Relaxed structures from a DFT study of these cases:
- a Se vacancy with added 2 F near the interface of amorphous HfO2 on monolayer WSe2
- a Se vacancy near the interface of amorphous HfO2 on monolayer WSe2

They can include metastable forms and reference structures, such as a clean host or a free molecule. Learned potentials proposed many of the starting structures, and made any amorphous part.

A periodic cell (F2H8Hf50O104Se31W16, charge -1, net moment 1 μB), relaxed in r2SCAN+rVV10:
211
Lattice="13.1978 0 0 0 11.4296 0 0 0 20.1295" pbc="T T T"
Se 8.7 0.638 1.384
Se 6.991 9.159 1.427
Se 1.954 0.609 1.529
Se 5.302 0.622 1.474
Se 11.939 0.633 1.52
Se 0.345 3.488 1.536
Se 3.612 3.462 1.53
Se 6.902 3.466 1.468
Se 10.286 3.474 1.505
Se 5.245 6.339 1.52
Se 8.604 6.331 1.488
Se 11.921 6.321 1.539
Se 3.589 9.249 1.539
Se 10.286 9.185 1.51
Se 1.983 6.353 1.569
Se 0.35 9.187 1.552
W 7.063 11.084 2.989
W 5.253 2.508 3.144
W 8.59 2.506 3.113
W 6.939 5.366 3.136
W 8.597 8.246 3.143
W 5.295 8.306 3.131
W 10.269 11.114 3.147
W 1.985 2.511 3.206
W 11.899 2.52 3.201
W 0.339 5.381 3.221
W 3.619 5.367 3.199
W 10.25 5.375 3.17
W 11.901 8.225 3.202
W 2.006 8.266 3.231
W 0.34 11.097 3.225
W 3.623 11.152 3.162
F 4.946 0.812 4.375
Se 8.567 0.613 4.766
Se 6.936 3.429 4.776
Se 10.203 3.465 4.825
Se 8.572 6.334 4.805
Se 5.303 6.373 4.774
Se 10.229 9.205 4.831
Se 6.937 9.296 4.77
Se 2.006 0.617 4.884
Se 11.87 0.621 4.873
Se 3.648 3.448 4.86
Se 0.336 3.474 4.881
Se 1.99 6.343 4.875
Se 11.87 6.324 4.88
Se 0.337 9.188 4.893
Se 3.7 9.269 4.853
F 6.28 0.706 6.372
H 5.798 6.668 7.038
H 2.793 5.677 7.214
O 5.441 3.431 7.279
H 8.498 7.044 7.319
H 0.383 0.362 7.529
O 3.522 6.092 7.695
O 0.146 10.862 7.698
O 0.955 2.093 7.768
O 10.999 2.503 7.84
O 6.128 6.322 7.88
Hf 5.987 1.652 8.022
O 8.415 7.73 7.995
O 2.832 9.384 8.184
O 4.015 0.946 8.287
O 13.111 5.055 8.477
O 1.05 7.679 8.547
O 8.018 1.365 8.557
Hf 12.709 3.177 8.63
Hf 5.025 4.683 8.729
O 11.948 8.65 8.916
O 10.693 6.398 9.042
Hf 2.414 1.897 9.079
O 3.172 3.8 9.136
Hf 3.003 7.521 9.108
Hf 0.667 9.662 9.11
O 6.014 11.178 9.105
Hf 10.022 8.266 9.322
O 5.006 8.521 9.337
Hf 4.064 10.493 9.299
Hf 9.946 2.014 9.368
Hf 6.832 7.496 9.468
O 8.8 3.746 9.624
Hf 12.748 6.698 9.564
O 5.825 2.98 9.741
O 9.906 11.204 9.746
O 2.092 11.398 9.795
O 8.126 9.201 9.866
Hf 7.831 11.239 9.923
O 0.858 2.935 10.242
O 6.507 5.547 10.182
O 4.053 6.022 10.234
O 11.78 1.342 10.297
O 11.33 3.654 10.341
Hf 9.932 5.185 10.615
O 1.621 6.245 10.61
O 2.267 9.039 10.618
O 8.814 7.033 10.744
O 13.076 10.577 10.933
Hf 7.307 3.291 11.012
Hf 2.384 4.379 10.991
O 3.18 2.085 11.121
O 8.411 1.434 11.165
O 13.126 8.034 11.2
O 10.505 8.974 11.233
O 11.591 6.07 11.409
O 4.248 10.753 11.381
Hf 11.186 11.102 11.363
O 6.388 7.854 11.585
O 7.069 10.485 11.722
Hf 12.653 2.657 11.816
Hf 1.723 11.005 11.832
Hf 5.245 6.062 11.882
O 8.893 4.333 12.139
Hf 1.724 7.745 12.129
Hf 8.449 8.737 12.076
O 6.29 1.9 12.318
Hf 4.388 1.285 12.432
O 0.895 4.244 12.392
O 3.782 4.658 12.39
O 6.363 4.444 12.5
O 3.816 7.8 12.469
Hf 5.276 9.365 12.605
O 0.771 1.246 12.663
Hf 11.702 7.657 12.66
O 11.271 1.239 12.76
O 9.379 10.659 12.891
Hf 7.645 0.519 13.14
O 1.371 9.505 13.165
O 2.955 0.164 13.38
O 11.796 3.712 13.359
O 9.747 8.046 13.516
O 0.447 7.112 13.618
O 5.605 11.29 13.633
O 7.15 8.923 13.719
O 11.91 9.537 13.669
O 8.557 2.244 13.835
Hf 7.856 4.221 13.92
O 3.691 2.471 13.996
Hf 0.054 5.051 14.136
O 7.99 6.223 14.086
O 5.232 6.295 14.053
O 11.454 6.196 14.164
Hf 10.539 2.397 14.256
Hf 4.273 4.356 14.425
Hf 1.875 1.527 14.468
O 2.663 5.593 14.579
O 4.791 8.993 14.626
O 0.7 3.131 14.847
Hf 10.227 10.027 14.783
O 6.233 3.87 15.063
O 9.613 4.26 15.149
Hf 6.641 7.517 15.082
Hf 0.336 9.394 15.054
O 7.714 11.324 15.126
Hf 9.758 6.487 15.157
Hf 3.491 7.287 15.241
O 10.223 0.645 15.311
O 1.208 11.237 15.446
Hf 5.634 10.715 15.561
O 2.064 8.599 15.777
O 10.152 8.345 15.945
O 11.925 10.294 16.04
O 11.512 2.587 16.103
O 13.16 5.182 16.163
O 7.947 6.807 16.434
O 5.183 7.085 16.393
O 2.288 2.069 16.484
O 4.216 3.979 16.53
O 6.067 1.129 16.63
O 6.684 9.312 16.576
O 12.895 8.003 16.82
O 4.01 11.06 16.802
Hf 8.313 0.77 16.934
O 8.131 2.851 16.871
Hf 0.244 3.211 16.902
Hf 11.403 0.568 17.146
Hf 6.191 3.374 17.053
O 10.215 5.836 17.103
O 2.94 6.571 17.06
O 9.611 10.598 17.189
Hf 10.097 3.72 17.255
Hf 1.949 0.133 17.405
O 0.088 1.179 17.606
Hf 1.684 7.996 17.824
Hf 10.808 8.901 17.796
Hf 12.375 6.115 17.904
O 9.972 1.683 17.996
O 6.444 5.112 18.041
Hf 3.212 3.103 18.087
O 11.902 4.091 18.17
Hf 4.732 6.455 18.211
Hf 8.161 6.407 18.319
O 1.389 9.94 18.317
Hf 5.084 0.487 18.417
O 1.416 3.753 18.381
O 7.302 0.037 18.526
Hf 7.094 9.408 18.532
O 5.225 2.568 18.649
O 8.873 8.341 18.589
O 11.747 10.538 18.71
O 3.116 1.112 18.786
O 9 4.549 18.915
O 0.812 6.6 18.876
O 11.296 7.416 18.942
O 6.454 7.475 18.875
O 3.609 8.071 18.902
H 12.691 10.411 18.924
O 3.606 4.969 19.126
H 4.124 8.904 19.109
O 5.258 10.057 19.117
H 2.681 5.284 19.203
H 8.464 3.953 19.456

A periodic cell (F2H8Hf50O104Se31W16), relaxed in r2SCAN+rVV10:
211
Lattice="13.1978 0 0 0 11.4296 0 0 0 20.1295" pbc="T T T"
Se 5.263 0.604 1.416
Se 1.941 0.554 1.525
Se 8.624 0.559 1.463
Se 11.908 0.58 1.546
Se 0.337 3.432 1.544
Se 3.609 3.427 1.518
Se 6.916 3.447 1.453
Se 10.273 3.427 1.513
Se 5.242 6.304 1.519
Se 8.598 6.321 1.508
Se 11.908 6.281 1.548
Se 10.267 9.15 1.536
Se 3.575 9.181 1.521
Se 6.977 9.182 1.488
Se 1.975 6.298 1.567
Se 0.331 9.141 1.561
W 5.281 2.475 3.105
W 8.571 2.47 3.127
W 6.932 5.338 3.142
W 5.28 8.264 3.137
W 3.636 11.077 3.124
W 6.927 11.097 3.088
W 2 2.454 3.202
W 11.887 2.474 3.215
W 0.334 5.332 3.224
W 3.619 5.317 3.2
W 10.238 5.334 3.18
W 1.994 8.21 3.231
W 8.586 8.226 3.183
W 11.887 8.182 3.221
W 0.337 11.048 3.238
W 10.245 11.062 3.19
F 5.254 0.591 4.219
Se 8.548 0.584 4.8
Se 6.922 3.406 4.779
Se 10.193 3.422 4.84
Se 5.29 6.329 4.781
Se 8.564 6.292 4.82
Se 3.679 9.221 4.849
Se 6.91 9.242 4.809
Se 2.046 0.561 4.876
Se 11.873 0.579 4.894
Se 0.345 3.421 4.88
Se 3.676 3.373 4.851
Se 1.987 6.286 4.878
Se 11.867 6.272 4.89
Se 0.336 9.14 4.905
Se 10.226 9.16 4.872
F 6.24 0.778 6.345
H 5.747 6.725 7.059
O 5.447 3.461 7.269
H 2.742 5.641 7.316
H 8.506 7.017 7.348
H 0.388 0.373 7.535
O 3.507 6.102 7.686
O 0.155 10.867 7.673
O 0.953 2.107 7.763
O 11.002 2.515 7.833
O 6.107 6.357 7.876
Hf 5.984 1.681 8.037
O 8.416 7.732 7.992
O 2.842 9.398 8.17
O 4.014 0.969 8.283
O 8.016 1.381 8.544
O 13.116 5.072 8.461
O 1.052 7.698 8.542
Hf 12.708 3.196 8.632
Hf 5.021 4.707 8.728
O 11.949 8.665 8.909
O 10.695 6.412 9.037
Hf 2.411 1.914 9.079
O 3.169 3.82 9.129
Hf 3.006 7.543 9.111
Hf 0.664 9.678 9.105
O 6.016 11.194 9.086
Hf 10.023 8.28 9.323
O 5.006 8.54 9.338
Hf 4.065 10.512 9.292
Hf 9.947 2.03 9.368
Hf 6.832 7.514 9.471
O 8.802 3.763 9.617
Hf 12.75 6.712 9.56
O 5.82 2.999 9.736
O 9.907 11.221 9.742
O 2.09 11.412 9.784
O 8.127 9.216 9.855
Hf 7.833 11.252 9.915
O 0.857 2.954 10.24
O 6.507 5.562 10.171
O 4.052 6.037 10.233
O 11.777 1.36 10.3
O 11.333 3.673 10.335
Hf 9.934 5.202 10.612
O 1.62 6.26 10.605
O 2.269 9.054 10.608
O 8.816 7.049 10.743
O 13.077 10.595 10.926
Hf 7.31 3.311 11.008
Hf 2.383 4.396 10.992
O 3.177 2.099 11.117
O 8.411 1.452 11.155
O 13.126 8.051 11.195
O 10.506 8.99 11.23
O 11.594 6.086 11.405
O 4.246 10.772 11.373
Hf 11.187 11.118 11.363
O 6.389 7.868 11.58
O 7.072 10.5 11.712
Hf 12.654 2.675 11.819
Hf 1.726 11.028 11.825
Hf 5.245 6.076 11.879
O 8.896 4.342 12.135
Hf 1.722 7.763 12.125
Hf 8.451 8.753 12.073
O 6.293 1.921 12.312
Hf 4.391 1.305 12.428
O 0.897 4.262 12.394
O 3.786 4.669 12.388
O 6.369 4.465 12.494
O 3.816 7.813 12.46
Hf 5.273 9.38 12.593
O 0.773 1.265 12.662
Hf 11.703 7.672 12.657
O 11.275 1.252 12.765
O 9.381 10.675 12.887
Hf 7.648 0.536 13.13
O 1.373 9.526 13.158
O 2.958 0.181 13.376
O 11.803 3.726 13.367
O 9.748 8.062 13.515
O 0.449 7.136 13.62
O 5.607 11.307 13.62
O 7.147 8.939 13.712
O 11.91 9.555 13.661
O 8.563 2.256 13.834
Hf 7.86 4.233 13.916
O 3.693 2.486 13.996
O 5.23 6.308 14.05
Hf 0.061 5.069 14.142
O 7.995 6.235 14.082
O 11.458 6.212 14.164
Hf 10.543 2.409 14.259
Hf 4.271 4.372 14.425
Hf 1.879 1.542 14.466
O 2.661 5.608 14.578
O 4.787 9.008 14.616
Hf 10.229 10.04 14.779
O 0.709 3.15 14.855
Hf 0.34 9.413 15.04
O 6.235 3.883 15.059
Hf 6.64 7.526 15.067
O 7.717 11.332 15.117
O 9.617 4.274 15.154
Hf 9.762 6.5 15.155
Hf 3.488 7.302 15.239
O 10.215 0.659 15.323
O 1.213 11.249 15.445
Hf 5.638 10.727 15.541
O 2.053 8.607 15.781
O 10.154 8.358 15.943
O 11.928 10.308 16.036
O 11.518 2.597 16.11
O 13.16 5.198 16.174
O 7.945 6.825 16.428
O 5.184 7.103 16.388
O 2.295 2.077 16.487
O 4.22 3.996 16.534
O 6.073 1.141 16.617
O 6.687 9.321 16.56
O 12.88 8.017 16.844
O 4.016 11.066 16.793
Hf 8.323 0.779 16.922
O 8.137 2.862 16.877
Hf 0.247 3.225 16.907
Hf 6.196 3.381 17.045
O 10.207 5.852 17.113
O 2.941 6.582 17.061
Hf 11.407 0.577 17.15
O 9.615 10.603 17.201
Hf 10.102 3.73 17.257
Hf 1.949 0.142 17.403
O 0.094 1.187 17.611
Hf 1.683 8.005 17.826
Hf 10.826 8.907 17.79
Hf 12.375 6.128 17.918
O 9.977 1.693 18.004
O 6.452 5.119 18.039
Hf 3.218 3.107 18.083
O 11.903 4.103 18.18
Hf 4.739 6.46 18.199
Hf 8.172 6.414 18.303
O 1.399 9.95 18.331
Hf 5.091 0.488 18.392
O 1.423 3.754 18.393
O 7.306 0.042 18.515
Hf 7.105 9.412 18.498
O 5.233 2.567 18.647
O 8.879 8.346 18.598
O 11.76 10.542 18.714
O 3.124 1.113 18.789
O 9.005 4.557 18.927
O 0.817 6.612 18.889
O 6.461 7.485 18.887
O 3.619 8.075 18.906
H 12.71 10.412 18.904
O 11.298 7.429 18.963
O 3.614 4.976 19.132
H 4.142 8.909 19.093
O 5.273 10.061 19.122
H 2.687 5.289 19.189
H 8.437 3.951 19.419

A periodic cell (F2H8Hf50O104Se31W16, charge -2), relaxed in r2SCAN+rVV10:
211
Lattice="13.1978 0 0 0 11.4296 0 0 0 20.1295" pbc="T T T"
Se 6.991 3.449 1.336
Se 5.226 0.581 1.379
Se 8.616 6.304 1.442
Se 1.96 0.492 1.546
Se 8.596 0.512 1.47
Se 11.906 0.534 1.549
Se 0.344 3.372 1.528
Se 3.571 3.375 1.458
Se 10.306 3.387 1.474
Se 1.961 6.244 1.536
Se 11.918 6.242 1.526
Se 5.24 6.261 1.46
Se 0.326 9.105 1.544
Se 3.567 9.134 1.523
Se 10.272 9.124 1.518
Se 6.969 9.203 1.51
W 5.368 2.475 2.94
W 8.587 2.47 3.069
W 3.623 5.266 3.138
W 6.955 5.308 3.065
W 10.237 5.298 3.138
W 5.269 8.182 3.107
W 8.607 8.164 3.143
W 6.814 11.161 3.112
W 1.997 2.404 3.189
W 11.894 2.438 3.199
W 0.333 5.273 3.2
W 1.968 8.136 3.206
W 11.885 8.143 3.201
W 0.337 10.992 3.237
W 3.685 11.003 3.162
W 10.235 11.014 3.18
F 5.135 0.009 4.564
Se 6.925 3.359 4.706
Se 5.305 6.25 4.732
Se 6.912 9.197 4.748
Se 8.522 0.584 4.771
Se 3.757 3.28 4.753
Se 10.19 3.394 4.801
Se 1.999 6.201 4.844
Se 8.557 6.24 4.785
Se 3.652 9.087 4.825
Se 2.057 0.51 4.868
Se 11.862 0.539 4.877
Se 0.351 3.374 4.868
Se 11.86 6.223 4.855
Se 0.331 9.08 4.893
Se 10.212 9.112 4.852
F 6.343 0.88 6.39
H 5.833 6.708 7.018
H 2.89 5.841 7.067
O 5.453 3.501 7.303
H 8.5 7.11 7.311
H 0.39 0.394 7.514
O 3.531 6.16 7.718
O 0.146 10.901 7.708
O 0.96 2.127 7.788
O 11.001 2.548 7.857
O 6.141 6.384 7.878
O 8.424 7.781 8.004
Hf 5.99 1.727 8.057
O 2.83 9.432 8.205
O 4.028 0.997 8.31
O 13.11 5.093 8.507
O 8.02 1.429 8.607
Hf 12.715 3.212 8.641
O 1.049 7.724 8.563
Hf 5.026 4.751 8.733
O 11.95 8.694 8.933
Hf 2.421 1.942 9.093
O 10.699 6.439 9.063
Hf 2.999 7.569 9.122
Hf 0.672 9.709 9.117
O 6.026 11.221 9.11
O 3.182 3.842 9.156
Hf 10.027 8.305 9.333
Hf 4.074 10.541 9.309
Hf 9.957 2.062 9.388
O 5.007 8.571 9.355
Hf 6.833 7.552 9.469
O 8.806 3.794 9.646
Hf 12.752 6.74 9.582
O 2.098 0.01 9.805
O 5.827 3.054 9.772
O 9.911 11.256 9.76
O 8.134 9.247 9.882
Hf 7.835 11.284 9.943
O 6.497 5.622 10.182
O 11.8 1.382 10.298
O 0.867 2.983 10.255
O 4.039 6.069 10.255
O 11.329 3.689 10.361
Hf 9.937 5.229 10.637
O 1.612 6.289 10.629
O 2.265 9.082 10.639
O 8.819 7.074 10.76
O 13.081 10.617 10.943
Hf 7.322 3.318 11.031
Hf 2.392 4.43 10.999
O 3.183 2.114 11.137
O 8.417 1.469 11.199
O 13.123 8.075 11.22
O 10.508 9.018 11.245
O 11.6 6.106 11.428
O 4.254 10.793 11.393
Hf 11.194 11.145 11.37
O 6.389 7.901 11.598
O 7.066 10.527 11.737
Hf 12.663 2.701 11.826
Hf 1.729 11.043 11.841
Hf 5.25 6.104 11.892
Hf 1.722 7.79 12.148
Hf 8.451 8.777 12.088
O 8.91 4.364 12.164
O 6.29 1.939 12.338
O 0.904 4.287 12.404
O 3.799 4.684 12.398
Hf 4.389 1.322 12.451
O 6.386 4.493 12.495
O 3.816 7.84 12.489
Hf 5.28 9.405 12.623
O 0.772 1.282 12.674
Hf 11.7 7.698 12.677
O 11.268 1.287 12.754
O 9.376 10.694 12.904
Hf 7.646 0.554 13.161
O 1.368 9.547 13.175
O 2.958 0.196 13.395
O 11.807 3.75 13.373
O 9.746 8.077 13.524
O 0.443 7.167 13.643
O 7.155 8.958 13.734
O 11.905 9.576 13.682
O 5.606 11.326 13.657
O 8.555 2.279 13.853
Hf 7.851 4.255 13.937
O 3.686 2.505 14.012
Hf 0.064 5.091 14.149
O 5.234 6.325 14.065
O 7.99 6.256 14.102
O 11.457 6.23 14.175
Hf 10.54 2.437 14.26
Hf 4.259 4.39 14.443
Hf 1.872 1.554 14.485
O 2.651 5.634 14.57
O 4.798 9.026 14.642
Hf 10.218 10.062 14.8
O 0.707 3.167 14.853
O 6.221 3.896 15.064
Hf 6.648 7.553 15.104
Hf 0.331 9.413 15.068
O 7.722 11.36 15.143
O 9.614 4.294 15.157
Hf 9.76 6.515 15.17
Hf 3.497 7.322 15.244
O 10.251 0.675 15.294
O 1.197 11.267 15.454
Hf 5.636 10.743 15.587
O 2.076 8.638 15.774
O 10.15 8.371 15.954
O 11.512 2.621 16.106
O 11.922 10.31 16.06
O 13.164 5.21 16.172
O 5.186 7.116 16.403
O 2.28 2.098 16.498
O 4.205 4 16.54
O 7.952 6.829 16.451
O 6.698 9.339 16.59
O 6.066 1.151 16.651
O 12.907 8.021 16.806
O 4 11.091 16.804
O 8.124 2.88 16.868
Hf 0.245 3.236 16.909
Hf 8.301 0.799 16.96
O 2.94 6.592 17.048
Hf 11.402 0.599 17.142
Hf 6.182 3.4 17.061
O 10.225 5.864 17.108
O 9.608 10.631 17.167
Hf 10.095 3.75 17.261
Hf 1.947 0.156 17.413
O 0.082 1.206 17.611
Hf 1.688 8.019 17.818
Hf 10.803 8.932 17.803
Hf 12.378 6.14 17.912
O 9.966 1.709 17.994
O 6.442 5.138 18.039
Hf 3.205 3.129 18.116
O 11.9 4.116 18.173
Hf 4.732 6.481 18.221
Hf 8.161 6.431 18.343
O 1.384 9.961 18.312
Hf 5.076 0.508 18.448
O 1.407 3.783 18.388
O 7.297 0.059 18.547
O 8.878 8.37 18.59
Hf 7.089 9.43 18.562
O 5.221 2.594 18.653
O 11.717 10.578 18.718
O 3.108 1.133 18.793
O 9.002 4.57 18.907
O 0.819 6.625 18.868
O 6.46 7.497 18.889
O 11.312 7.454 18.94
O 3.607 8.099 18.877
H 12.649 10.462 18.978
O 3.598 5.001 19.112
H 4.125 8.933 19.088
O 5.239 10.052 19.075
H 2.677 5.316 19.216
H 8.486 3.986 19.484

A periodic cell (F2H8Hf50O104Se31W16), relaxed in HSE06+D3(BJ):
211
Lattice="13.1978 0 0 0 11.4296 0 0 0 20.1295" pbc="T T T"
Se 5.27 0.635 1.434
Se 1.953 0.584 1.528
Se 8.627 0.59 1.469
Se 11.916 0.611 1.542
Se 0.347 3.462 1.543
Se 3.622 3.461 1.526
Se 6.92 3.479 1.465
Se 10.279 3.457 1.516
Se 5.249 6.337 1.529
Se 8.606 6.35 1.515
Se 11.915 6.312 1.547
Se 3.582 9.215 1.528
Se 6.985 9.214 1.5
Se 10.274 9.18 1.536
Se 1.983 6.329 1.569
Se 0.342 9.171 1.562
W 5.288 2.508 3.105
W 8.577 2.502 3.12
W 6.94 5.372 3.135
W 5.287 8.296 3.132
W 3.644 11.109 3.122
W 6.935 11.128 3.086
W 2.009 2.486 3.19
W 11.895 2.503 3.199
W 0.342 5.363 3.209
W 3.627 5.352 3.192
W 10.247 5.365 3.168
W 2.001 8.239 3.219
W 11.896 8.213 3.204
W 8.595 8.254 3.171
W 0.344 11.079 3.221
W 10.253 11.093 3.174
F 5.261 0.624 4.213
Se 2.044 0.593 4.849
Se 8.562 0.614 4.778
Se 3.678 3.412 4.827
Se 6.931 3.444 4.762
Se 10.204 3.453 4.814
Se 8.576 6.322 4.797
Se 5.299 6.364 4.764
Se 3.681 9.248 4.827
Se 10.237 9.191 4.842
Se 6.923 9.267 4.786
Se 11.88 0.609 4.863
Se 0.353 3.451 4.85
Se 1.992 6.316 4.854
Se 11.876 6.304 4.86
Se 0.34 9.171 4.875
F 6.262 0.786 6.355
H 5.762 6.706 7.06
O 5.431 3.465 7.278
H 2.756 5.679 7.28
H 8.503 7.037 7.356
H 0.383 0.372 7.549
O 3.508 6.119 7.687
O 0.16 10.868 7.68
O 0.95 2.12 7.778
O 10.998 2.525 7.846
O 6.112 6.355 7.884
Hf 5.976 1.69 8.041
O 8.413 7.745 8.001
O 2.831 9.408 8.191
O 4.008 0.976 8.3
O 13.099 5.083 8.465
O 8.009 1.384 8.556
Hf 12.703 3.211 8.636
O 1.048 7.703 8.561
Hf 5.013 4.713 8.736
O 11.942 8.659 8.923
O 10.685 6.415 9.046
Hf 2.405 1.924 9.094
O 3.162 3.829 9.148
Hf 3.004 7.551 9.114
Hf 0.66 9.678 9.113
O 6.01 11.208 9.095
Hf 10.015 8.277 9.339
O 4.999 8.549 9.334
Hf 4.061 10.52 9.304
Hf 9.936 2.037 9.37
Hf 6.822 7.525 9.48
O 8.795 3.762 9.635
Hf 12.745 6.717 9.571
O 5.83 3.015 9.734
O 9.894 11.234 9.753
O 2.093 11.421 9.812
O 8.124 9.222 9.865
Hf 7.825 11.26 9.922
O 0.845 2.957 10.246
O 6.492 5.58 10.187
O 4.05 6.056 10.234
O 11.754 1.367 10.319
O 11.328 3.679 10.339
Hf 9.93 5.205 10.614
O 1.615 6.255 10.624
O 2.26 9.057 10.624
O 8.816 7.061 10.749
O 13.062 10.601 10.929
Hf 7.303 3.313 11.026
Hf 2.375 4.388 11.012
O 3.179 2.129 11.127
O 8.398 1.454 11.162
O 13.123 8.05 11.207
O 10.499 9.002 11.244
O 11.579 6.099 11.406
O 4.262 10.774 11.38
Hf 11.172 11.128 11.369
O 6.383 7.883 11.582
O 7.084 10.506 11.728
Hf 12.644 2.664 11.825
Hf 1.7 11.012 11.841
Hf 5.238 6.09 11.888
O 8.87 4.363 12.132
Hf 1.72 7.755 12.131
Hf 8.454 8.766 12.085
O 6.284 1.918 12.317
Hf 4.382 1.3 12.427
O 0.886 4.24 12.408
O 3.779 4.696 12.397
O 6.351 4.466 12.515
O 3.815 7.823 12.482
Hf 5.279 9.386 12.611
O 0.762 1.257 12.671
Hf 11.706 7.67 12.668
O 11.275 1.245 12.783
O 9.383 10.68 12.909
Hf 7.643 0.544 13.139
O 1.365 9.51 13.177
O 2.943 0.191 13.366
O 11.777 3.718 13.358
O 9.752 8.082 13.537
O 0.451 7.078 13.593
O 5.6 11.31 13.628
O 7.149 8.942 13.714
O 11.929 9.531 13.695
O 8.565 2.27 13.825
Hf 7.865 4.249 13.922
O 3.689 2.491 13.992
Hf 0.023 5.049 14.136
O 8.003 6.244 14.109
O 5.25 6.325 14.058
O 11.443 6.214 14.165
Hf 10.535 2.403 14.273
Hf 4.303 4.371 14.42
Hf 1.876 1.557 14.465
O 2.721 5.603 14.616
O 4.808 9.015 14.634
Hf 10.255 10.034 14.784
O 0.68 3.138 14.863
O 6.257 3.89 15.079
Hf 6.645 7.545 15.081
Hf 0.354 9.429 15.072
O 7.693 11.364 15.128
O 9.611 4.275 15.164
Hf 9.76 6.51 15.175
O 10.206 0.657 15.337
Hf 3.512 7.305 15.252
O 1.23 11.262 15.456
Hf 5.638 10.748 15.556
O 2.067 8.605 15.783
O 10.179 8.365 15.962
O 11.934 10.329 16.044
O 11.503 2.6 16.125
O 13.148 5.196 16.166
O 7.958 6.87 16.443
O 5.201 7.108 16.404
O 2.291 2.089 16.487
O 4.242 3.982 16.532
O 6.081 1.154 16.645
O 6.68 9.351 16.582
O 12.914 8.027 16.837
O 4.026 11.092 16.812
Hf 8.32 0.787 16.937
O 8.141 2.865 16.899
Hf 0.239 3.234 16.916
Hf 6.204 3.395 17.062
O 10.193 5.85 17.122
O 2.965 6.611 17.083
Hf 11.402 0.584 17.163
O 9.616 10.617 17.22
Hf 10.1 3.733 17.277
Hf 1.952 0.168 17.412
O 0.09 1.201 17.613
Hf 1.693 8.022 17.831
Hf 10.796 8.926 17.816
Hf 12.384 6.15 17.905
O 9.976 1.699 18.017
O 6.461 5.141 18.043
Hf 3.223 3.122 18.078
O 11.906 4.124 18.179
Hf 4.746 6.483 18.218
Hf 8.173 6.431 18.312
O 1.401 9.967 18.32
Hf 5.097 0.506 18.409
O 1.431 3.769 18.383
O 7.308 0.05 18.533
Hf 7.09 9.427 18.521
O 8.871 8.368 18.625
O 5.234 2.582 18.657
O 11.772 10.546 18.721
O 3.129 1.138 18.792
O 8.999 4.576 18.945
O 0.813 6.633 18.885
O 11.293 7.433 18.949
O 6.467 7.496 18.909
O 3.626 8.092 18.932
H 12.723 10.407 18.875
O 3.624 4.985 19.134
H 4.143 8.921 19.115
O 5.274 10.084 19.147
H 2.701 5.294 19.188
H 8.437 3.981 19.447
